Relaxed structures from a DFT study of the reaction Al(CH3)2ClI* → Al(CH3)2Cl* + I* on Al-terminated θ-CuAl2(001) precovered with 8.2 Cl per nm²

They can include metastable forms and reference structures, such as a clean host or a free molecule. Learned potentials proposed many of the starting structures, and made any amorphous part.

A slab (Al64Cl12Cu24), relaxed in rev-vdW-DF2 with the first 48 atoms held:
100
Lattice="12.0884 0 0 0 12.0884 0 0 0 27.5" pbc="T T F"
Al 3.979 0.957 6
Al 10.023 0.957 6
Al 0.957 2.065 6
Al 7.001 2.065 6
Al 5.088 3.979 6
Al 11.132 3.979 6
Al 2.065 5.088 6
Al 8.11 5.088 6
Al 3.979 7.001 6
Al 10.023 7.001 6
Al 0.957 8.11 6
Al 7.001 8.11 6
Al 5.088 10.023 6
Al 11.132 10.023 6
Al 2.065 11.132 6
Al 8.11 11.132 6
Cu 0 0 7.218
Cu 6.044 0 7.218
Cu 3.022 3.022 7.218
Cu 9.066 3.022 7.218
Cu 0 6.044 7.218
Cu 6.044 6.044 7.218
Cu 3.022 9.066 7.218
Cu 9.066 9.066 7.218
Al 2.065 0.957 8.435
Al 8.11 0.957 8.435
Al 5.088 2.065 8.435
Al 11.132 2.065 8.435
Al 0.957 3.979 8.435
Al 7.001 3.979 8.435
Al 3.979 5.088 8.435
Al 10.023 5.088 8.435
Al 2.065 7.001 8.435
Al 8.11 7.001 8.435
Al 5.088 8.11 8.435
Al 11.132 8.11 8.435
Al 0.957 10.023 8.435
Al 7.001 10.023 8.435
Al 3.979 11.132 8.435
Al 10.023 11.132 8.435
Cu 0 0 9.653
Cu 6.044 0 9.653
Cu 3.022 3.022 9.653
Cu 9.066 3.022 9.653
Cu 0 6.044 9.653
Cu 6.044 6.044 9.653
Cu 3.022 9.066 9.653
Cu 9.066 9.066 9.653
Al 9.956 6.942 10.665
Al 6.995 2.099 10.785
Al 2.047 5.141 10.779
Al 8.063 5.059 10.808
Al 6.971 8.166 10.802
Al 2.09 11.143 10.77
Al 10.038 0.922 10.855
Al 3.98 0.98 10.854
Al 0.947 2.058 10.903
Al 11.143 3.937 10.861
Al 5.081 4.01 10.878
Al 3.974 7.038 10.911
Al 11.13 10.009 10.907
Al 5.085 10.069 10.882
Al 8.105 11.14 10.881
Al 0.967 8.103 10.985
Cu 6.1 0.103 12.132
Cu 2.965 3.146 12.088
Cu 12.043 6.041 12.063
Cu 6.061 6.137 12.086
Cu 9.03 9.083 12.078
Cu 9.06 2.966 12.209
Cu 3.033 9.112 12.171
Cu 0.06 12.007 12.187
Al 9.809 5.206 12.988
Al 2.281 0.997 13.164
Al 10.725 7.737 13.168
Al 5.208 8.2 13.246
Al 10.997 1.853 13.318
Al 4.911 2.12 13.276
Al 6.839 4.142 13.288
Al 4.074 5.123 13.265
Al 7 10.135 13.3
Al 7.927 7.177 13.436
Al 4.221 11.11 13.368
Al 1.384 4.673 13.46
Al 1.55 10.52 13.549
Al 7.54 1.552 13.573
Al 2.444 7.24 13.7
Al 10.313 10.711 13.654
Cl 0.129 3.241 14.787
Cl 11.17 8.925 15.027
Cl 8.368 10.675 15.034
Cl 3.48 1.763 15.14
Cl 10.789 0.456 15.161
Cl 5.359 4.618 15.177
Cl 4.147 7.758 15.266
Cl 1.188 6.302 15.392
Cl 5.147 10.915 15.36
Cl 7.711 7.288 15.59
Cl 7.6 1.812 15.714
Cl 1.706 10.58 15.703
